Relaxed structures from a DFT study of the aqueous oxidation of the Si-Si bond of Si(OH)-Si across the dimer of a nine-atom cage cut from Si(100) and capped with H (a cluster model of silicon) by HO2⁻; 3 further explicit waters, multistep oxidation

They can include metastable forms and fragments. Learned potentials proposed many of the starting structures.

The reactants' complex (21 H, 6 O and 9 Si atoms, charge -1, singlet), relaxed in B3LYP-D4 in a continuum of water:
36
pbc="F F F"
O -0.189 1.869 -1.006
Si 0.263 0.416 -0.449
Si 2.317 -0.419 -1.289
Si 2.079 -2.743 -1.03
Si 1.915 -3.282 1.252
Si 0.228 -2.031 2.308
Si 0.576 0.256 1.896
Si -1.797 -2.332 1.156
Si -1.268 -1.365 -0.919
Si -0.026 -3.024 -2.03
O -3.034 1.754 0.414
O -2.719 2.389 -0.846
O 0.325 3.905 0.58
O 0.656 2.677 -3.401
O -1.922 3.586 2.07
H -2.678 2.408 1.077
H 3.513 0.121 -0.581
H 2.489 -0.118 -2.741
H 3.164 -3.544 -1.667
H 3.221 -3.018 1.923
H 1.631 -4.738 1.4
H 0.158 -2.39 3.753
H 1.924 0.714 2.339
H -0.433 1.04 2.666
H -2.882 -1.586 1.855
H -2.22 -3.757 1.05
H -2.472 -0.94 -1.687
H 0.079 -2.749 -3.492
H -0.59 -4.393 -1.866
H -1.729 2.175 -0.954
H 0.326 4.711 0.043
H 0.167 3.152 -0.069
H 0.348 2.353 -2.506
H 1.298 2.013 -3.692
H -1.082 3.758 1.566
H -1.635 3.135 2.879

The products' complex (21 H, 6 O and 9 Si atoms, charge -1, singlet), relaxed in B3LYP-D4 in a continuum of water:
36
pbc="F F F"
O 0.633 -1.458 1.905
Si 0.354 -0.936 0.424
Si -1.323 -2.173 -0.704
Si -1.913 -0.992 -2.644
Si -0.027 -0.75 -4.027
Si 1.755 0.287 -2.9
Si 2.277 -0.931 -0.96
Si 1.023 2.373 -2.113
Si -0.7 1.874 -0.588
Si -2.544 1.119 -1.839
O 0.688 1.904 2.902
O -0.175 0.671 0.443
O -1.359 -1.696 3.595
O -1.509 0.973 4.407
O 2.336 -0.245 3.478
H -1.486 0.019 4.163
H -2.542 -2.353 0.139
H -0.82 -3.533 -1.053
H -3.013 -1.639 -3.417
H -0.391 0.053 -5.23
H 0.405 -2.095 -4.504
H 2.912 0.427 -3.833
H 3.44 -0.285 -0.283
H 2.688 -2.32 -1.318
H 2.144 3.101 -1.454
H 0.492 3.23 -3.209
H -1.042 3.038 0.272
H -2.817 2.088 -2.936
H -3.77 1.006 -1
H 3.197 -0.216 3.035
H -1.056 -2.29 4.298
H -0.587 -1.637 2.947
H -0.747 1.358 3.917
H 0.376 1.535 2.052
H 1.731 -0.754 2.848
H 1.369 1.248 3.187

An intermediate (21 H, 6 O and 9 Si atoms, charge -1, singlet), relaxed in B3LYP-D4 in a continuum of water:
36
pbc="F F F"
O 2.827 -0.611 1.583
Si 1.621 -0.142 0.474
Si 2.857 -1.368 -1.296
Si 1.273 -2.261 -2.79
Si 0.091 -0.547 -3.869
Si -0.583 1.053 -2.29
Si 1.294 1.709 -1.022
Si -1.924 -0.017 -0.689
Si -0.37 -1.457 0.328
Si -0.151 -3.23 -1.199
O 0.916 1.043 1.725
O 1.01 0.635 3.135
O -1.498 -0.124 3.795
O -0.684 3.193 1.999
O -2.938 2.05 2.979
H 2.582 -0.335 2.487
H 3.892 -0.602 -2.065
H 3.597 -2.575 -0.792
H 1.776 -3.241 -3.8
H -1.093 -1.094 -4.594
H 0.958 0.105 -4.894
H -1.267 2.191 -2.975
H 2.461 1.897 -1.936
H 1.008 3.06 -0.452
H -2.464 0.984 0.274
H -3.094 -0.717 -1.295
H -0.888 -1.944 1.643
H 0.518 -4.413 -0.582
H -1.462 -3.7 -1.733
H 0.086 0.32 3.343
H -1.751 -0.878 3.241
H -2.085 0.62 3.501
H -0.764 3.654 1.15
H -0.082 2.423 1.819
H -3.501 1.802 2.229
H -2.164 2.518 2.569
